Relaxed surfaces of NaCu5V2O12 (Pn-3)

Miller indices refer to the conventional cell with roughly a = 7.2 Å. A slab's termination, or an adsorbate's site, needn't be the most stable one. Unless it was free, the lattice is the bulk crystal's, which may come from another functional.

A (110) slab (30 Cu, 6 Na, 72 O and 12 V atoms, net moment 4.2 μB), relaxed in r2SCAN with the first 50 atoms held:
120
Lattice="7.235 0 0 0 10.2318 0 0 0 29.5546" pbc="T T F"
O 3.071 3.564 11.821
O 4.164 8.68 11.821
O 0.546 3.473 11.913
O 6.689 8.589 11.913
O 3.167 0.847 12.526
O 4.068 5.963 12.526
O 0.45 0.938 12.617
O 6.785 6.054 12.617
O 5.491 2.49 12.76
O 1.744 7.606 12.76
Cu 1.809 0 13.464
Na 5.426 0 13.464
V 0 2.558 13.464
Cu 3.618 2.558 13.464
Na 1.809 5.116 13.464
Cu 5.426 5.116 13.464
V 0 7.674 13.464
Cu 3.618 7.674 13.464
O 1.744 2.626 14.169
O 5.491 7.742 14.169
O 6.785 4.178 14.311
O 0.45 9.293 14.311
O 4.068 4.269 14.403
O 3.167 9.385 14.403
O 6.689 1.643 15.016
O 0.546 6.759 15.016
O 4.164 1.551 15.107
O 3.071 6.667 15.107
Cu 0 0 16.022
V 3.618 0 16.022
Cu 1.809 2.558 16.022
Cu 5.426 2.558 16.022
O 1.873 4.411 15.954
Cu 0 5.116 16.022
V 3.618 5.116 16.022
Cu 1.809 7.674 16.022
Cu 5.426 7.674 16.022
O 5.362 9.527 15.954
O 1.873 0.705 16.09
O 5.362 5.82 16.09
O 4.164 3.564 16.937
O 3.071 8.68 16.937
O 6.689 3.473 17.029
O 0.546 8.589 17.029
O 4.068 0.847 17.642
O 3.167 5.963 17.642
O 6.785 0.938 17.733
O 0.45 6.054 17.733
O 1.744 2.49 17.876
O 5.491 7.606 17.876
O 6.647 1.32 7.333
O 0.588 6.436 7.333
O 4.052 1.04 7.489
O 3.183 6.156 7.489
O 1.866 2.258 7.676
O 5.369 7.374 7.676
Cu 5.438 0.131 8.147
Cu 1.797 5.247 8.147
Na 5.252 4.992 8.215
Na 1.983 10.108 8.215
V 0.304 2.387 8.343
V 6.931 7.503 8.343
Cu 3.605 2.536 8.376
Cu 3.63 7.652 8.376
O 0.287 4.162 8.582
O 6.948 9.278 8.582
O 5.313 2.688 9.039
O 1.922 7.804 9.039
O 3.059 4.216 9.133
O 4.176 9.332 9.133
O 0.484 1.617 9.91
O 6.751 6.733 9.91
O 3.016 1.422 10.095
O 4.219 6.538 10.095
O 5.373 4.37 10.816
O 1.862 9.486 10.816
V 3.642 0.003 10.879
O 5.375 0.668 10.883
Cu 5.379 2.551 10.871
Cu 0.001 5.053 10.882
V 3.593 5.119 10.879
O 1.86 5.784 10.883
Cu 1.856 7.667 10.871
Cu 7.234 10.168 10.882
Cu 1.795 2.51 10.97
Cu 5.44 7.626 10.97
Na 1.803 0.07 18.544
Na 5.432 5.186 18.544
Cu 3.571 2.542 18.558
V 7.075 2.619 18.592
Cu 1.791 5.082 18.58
V 0.16 7.735 18.592
Cu 3.664 7.658 18.558
Cu 5.444 10.198 18.58
O 5.469 2.616 19.259
O 0.413 4.082 19.348
O 1.766 7.732 19.259
O 6.822 9.198 19.348
O 3.133 4.23 19.632
O 4.102 9.346 19.632
O 0.793 1.474 20.299
O 6.442 6.59 20.299
O 3.409 1.571 21.236
V 3.423 4.918 21.231
Cu 7.024 5.064 21.211
O 3.826 6.687 21.236
V 3.812 10.033 21.231
Cu 0.211 10.18 21.211
O 5.738 0.692 21.37
Cu 1.735 2.547 21.447
Cu 5.558 2.534 21.366
O 5.179 4.423 21.385
O 1.497 5.808 21.37
Cu 1.677 7.65 21.366
Cu 5.5 7.663 21.447
O 2.056 9.539 21.385
O 0.147 3.362 21.923
O 7.088 8.478 21.923
O 2.774 3.827 22.358
O 4.461 8.943 22.358

A (110) slab (30 Cu, 6 Na, 72 O and 12 V atoms, net moment 6.1 μB), relaxed in r2SCAN with the first 50 atoms held:
120
Lattice="7.235 0 0 0 10.2318 0 0 0 30.1678" pbc="T T F"
O 4.164 3.564 11.821
O 3.071 8.68 11.821
O 6.689 3.473 11.913
O 0.546 8.589 11.913
O 4.068 0.847 12.526
O 3.167 5.963 12.526
O 6.785 0.938 12.617
O 0.45 6.054 12.617
O 1.744 2.49 12.76
O 5.491 7.606 12.76
Na 1.809 0 13.464
Cu 5.426 0 13.464
V 0 2.558 13.464
Cu 3.618 2.558 13.464
Cu 1.809 5.116 13.464
Na 5.426 5.116 13.464
V 0 7.674 13.464
Cu 3.618 7.674 13.464
O 5.491 2.626 14.169
O 1.744 7.742 14.169
O 0.45 4.178 14.311
O 6.785 9.293 14.311
O 3.167 4.269 14.403
O 4.068 9.385 14.403
O 0.546 1.643 15.016
O 6.689 6.759 15.016
O 3.071 1.551 15.107
O 4.164 6.667 15.107
Cu 0 0 16.022
V 3.618 0 16.022
Cu 1.809 2.558 16.022
Cu 5.426 2.558 16.022
O 5.362 4.411 15.954
Cu 0 5.116 16.022
V 3.618 5.116 16.022
Cu 1.809 7.674 16.022
Cu 5.426 7.674 16.022
O 1.873 9.527 15.954
O 5.362 0.705 16.09
O 1.873 5.82 16.09
O 3.071 3.564 16.937
O 4.164 8.68 16.937
O 0.546 3.473 17.029
O 6.689 8.589 17.029
O 3.167 0.847 17.642
O 4.068 5.963 17.642
O 0.45 0.938 17.733
O 6.785 6.054 17.733
O 5.491 2.49 17.876
O 1.744 7.606 17.876
O 6.649 6.585 7.228
O 0.563 1.368 7.256
O 3.172 1.13 7.459
O 1.96 7.203 7.611
O 5.332 2.275 7.669
Cu 1.784 0.211 8.089
Na 5.254 10.1 8.168
V 6.903 2.39 8.308
V 0.406 7.489 8.257
Cu 3.633 2.593 8.398
Na 1.885 4.913 8.389
O 0.32 9.232 8.408
O 6.989 4.131 8.504
Cu 5.618 5.497 8.455
Cu 3.492 7.591 8.572
O 5.254 7.43 9.04
O 1.933 2.654 9.058
O 4.11 4.36 9.13
O 3.04 9.45 9.097
O 6.763 1.577 9.867
O 0.494 6.731 9.877
O 4.217 1.405 10.101
O 3.002 6.551 10.095
O 5.355 9.403 10.688
O 1.859 4.353 10.827
V 3.555 10.197 10.784
O 1.839 0.651 10.905
Cu 1.838 2.523 10.883
Cu 0.01 5.049 10.92
V 3.645 5.008 10.915
Cu 5.377 7.574 10.884
Cu 7.204 10.139 10.873
Cu 5.462 2.442 10.995
O 5.384 5.731 10.977
Cu 1.789 7.599 10.993
Cu 5.449 5.127 18.527
V 0.118 2.588 18.614
Cu 3.648 2.558 18.63
Na 1.783 5.208 18.604
Cu 3.547 7.743 18.595
V 7.106 7.778 18.609
Cu 1.828 10.208 18.562
Na 5.258 0.095 18.808
O 5.494 7.757 19.247
O 1.718 2.702 19.252
O 6.773 4.153 19.324
O 0.451 9.264 19.323
O 3.088 9.339 19.519
O 4.088 4.415 19.552
O 6.611 1.627 20.24
O 0.658 6.742 20.271
O 4.026 1.781 20.433
O 3.231 6.795 20.875
V 3.892 5.134 21.125
Cu 7.124 0.099 21.219
Cu 5.48 2.686 21.22
Cu 0.137 5.188 21.19
O 5.344 9.696 21.204
O 1.955 4.59 21.324
Cu 1.742 7.826 21.301
Cu 5.632 7.861 21.278
O 1.613 0.879 21.392
Cu 1.608 2.753 21.352
O 5.603 5.94 21.366
V 3.443 0.219 21.622
O 6.997 3.528 21.933
O 0.231 8.67 21.948
O 4.282 3.804 22.138
O 2.841 8.927 22.227
O 3.898 0.952 22.945

A (100) slab (20 Cu, 4 Na, 48 O and 8 V atoms, net moment 8 μB), relaxed in r2SCAN with the first 28 atoms held:
80
Lattice="7.235 0 0 0 7.235 0 0 0 29.29" pbc="T T F"
O 6.689 0.45 12.772
Cu 1.809 1.809 12.836
Cu 5.426 1.809 12.836
O 4.164 3.167 12.772
Cu 1.809 5.426 12.836
Na 5.426 5.426 12.836
O 4.164 0.45 12.901
O 6.689 3.167 12.901
O 0.45 5.362 14.099
O 3.167 5.491 14.099
O 1.873 0.546 14.195
O 1.744 3.071 14.195
Cu 0 0 14.645
V 3.618 0 14.645
V 0 3.618 14.645
Cu 3.618 3.618 14.645
O 5.491 4.164 15.095
O 5.362 6.689 15.095
O 4.068 1.744 15.191
O 6.785 1.873 15.191
O 0.546 4.068 16.389
O 3.071 6.785 16.389
Na 1.809 1.809 16.454
Cu 5.426 1.809 16.454
O 3.071 4.068 16.518
Cu 1.809 5.426 16.454
Cu 5.426 5.426 16.454
O 0.546 6.785 16.518
O 3.529 6.135 6.702
O 2.33 1.358 7.201
Cu 4.144 4.662 7.603
V 3.455 0.294 7.705
O 5.513 3.527 7.704
Na 0.297 2.093 7.831
O 4.994 1.034 8.031
Cu 5.043 2.517 9.088
O 3.052 4.148 9.158
O 0.436 4.159 9.172
Cu 1.746 5.423 9.228
O 0.337 6.624 9.236
O 2.969 6.786 9.273
Cu 6.297 5.365 9.571
O 5.362 3.93 10.306
O 6.962 1.718 10.372
O 4.027 1.88 10.484
O 5.531 6.639 10.617
Cu 3.653 7.221 11.026
V 0.032 0.217 11.056
Cu 0.059 3.578 11.055
V 3.473 3.578 11.056
O 1.881 3.034 11.432
O 1.748 0.427 11.536
O 3.202 5.309 11.582
O 0.475 5.403 11.6
O 6.819 1.692 17.708
O 4.093 1.786 17.69
O 5.365 4.045 17.754
O 5.499 6.652 17.858
V 3.649 3.835 18.234
Cu 3.676 7.196 18.235
V 7.09 7.195 18.234
Cu 0.035 3.604 18.264
O 1.914 3.022 18.673
O 0.409 5.498 18.806
O 3.345 5.336 18.918
O 1.744 0.312 18.984
Cu 2.679 1.747 19.719
O 6.587 3.169 20.017
O 4.054 0.541 20.118
O 6.669 0.53 20.132
Cu 5.363 1.805 20.062
O 3.955 3.006 20.054
Cu 1.425 6.135 20.202
O 1.377 4.652 21.259
Na 3.914 5.71 21.459
V 7.073 3.912 21.585
O 1.896 7.145 21.586
Cu 0.527 1.045 21.687
O 5.948 4.976 22.089
O 7.146 2.518 22.588

A (111) slab (30 Cu, 6 Na, 72 O and 12 V atoms, net moment 12 μB), relaxed in r2SCAN with the first 43 atoms held:
120
Lattice="10.2318 0 0 5.1159 8.861 0 0 0 28.3957" pbc="T T F"
O 8.589 3.981 12.125
O 12.722 5.448 12.125
O 9.385 8.293 12.125
Cu 5.116 2.954 12.631
Cu 10.232 2.954 12.631
Cu 7.674 7.384 12.631
Cu 12.79 7.384 12.631
O 7.742 0.46 13.138
O 1.643 1.926 13.138
O 5.963 6.475 13.138
Na 0 0 13.676
Cu 5.116 0 13.676
Cu 2.558 4.431 13.676
Cu 7.674 4.431 13.676
O 10.936 4.523 13.657
O 8.68 5.99 13.657
O 11.079 7.21 13.657
O 4.178 1.598 13.769
O 6.759 2.819 13.769
O 4.411 4.444 13.769
O 9.293 2.333 14.288
O 13.796 6.882 14.288
O 7.606 8.507 14.288
V 2.558 1.477 14.72
V 7.674 1.477 14.72
V 5.116 5.907 14.72
V 10.232 5.907 14.72
O 6.054 0.62 15.152
O 2.626 3.308 15.152
O 6.667 4.933 15.152
O 8.589 0.135 15.671
O 0.938 1.355 15.671
O 5.82 7.371 15.671
Na 5.116 2.954 15.764
Cu 10.232 2.954 15.764
O 9.385 4.605 15.783
O 11.783 5.825 15.783
O 9.527 7.292 15.783
Cu 7.674 7.384 15.764
Cu 12.79 7.384 15.764
O 3.473 1.027 16.302
O 7.606 2.494 16.302
O 4.269 5.34 16.302
Na 0 0 7.564
O 9.146 2.311 8.024
O 13.889 6.765 8.024
O 7.661 8.646 8.024
Cu 2.543 1.426 8.735
Cu 7.725 1.489 8.735
Cu 5.08 5.946 8.735
O 6.027 0.732 8.983
O 2.737 3.275 8.983
O 6.584 4.854 8.983
O 10.955 1.339 9.402
Cu 10.104 2.945 9.432
Cu 12.862 7.278 9.432
Cu 7.73 7.5 9.432
O 5.914 7.565 9.402
O 13.826 8.817 9.402
O 9.167 4.501 9.529
O 11.982 5.688 9.529
O 9.547 7.533 9.529
Na 5.116 2.954 9.718
O 3.681 1.059 10.223
O 7.474 2.658 10.223
O 4.193 5.144 10.223
V 12.694 4.338 10.31
V 7.642 4.56 10.31
V 10.36 8.824 10.31
V 0 0 10.607
O 11.134 3.543 10.901
O 7.733 6.308 10.901
O 11.828 7.871 10.901
Na 10.232 5.907 11.403
O 5.83 1.444 11.633
O 9.503 1.377 11.57
O 3.452 3.09 11.633
O 6.066 4.327 11.633
O 14.52 7.541 11.57
O 6.673 8.804 11.57
Cu 2.639 1.472 11.66
Cu 7.637 1.549 11.66
Cu 5.071 5.84 11.66
Cu 5.082 0.046 16.812
Cu 2.615 4.437 16.812
Cu 7.651 4.378 16.812
Cu 0 0 16.859
O 11.09 3.586 17.291
O 7.793 6.325 17.291
O 11.813 7.811 17.291
Na 10.232 5.907 17.641
O 5.796 1.567 17.778
O 3.575 3.058 17.778
O 5.977 4.236 17.778
Cu 2.608 1.538 17.915
Cu 7.597 1.489 17.915
Cu 5.144 5.834 17.915
O 9.486 1.497 18.12
O 14.424 7.467 18.12
O 6.785 8.758 18.12
O 8.812 3.994 18.615
O 12.599 5.634 18.615
O 9.285 8.094 18.615
V 10.264 2.981 18.693
V 7.682 7.343 18.693
V 12.75 7.398 18.693
V 5.116 2.954 19.259
O 7.451 0.307 19.361
O 1.657 2.255 19.361
O 6.24 6.299 19.361
Cu 12.556 4.058 19.868
Cu 7.469 4.819 19.868
Cu 10.671 8.844 19.868
O 4.61 1.522 20.054
O 6.609 3.231 20.054
O 4.129 4.108 20.054
O 10.738 4.16 20.169
O 8.466 6.342 20.169
O 11.492 7.219 20.169
Cu 10.232 5.907 20.449
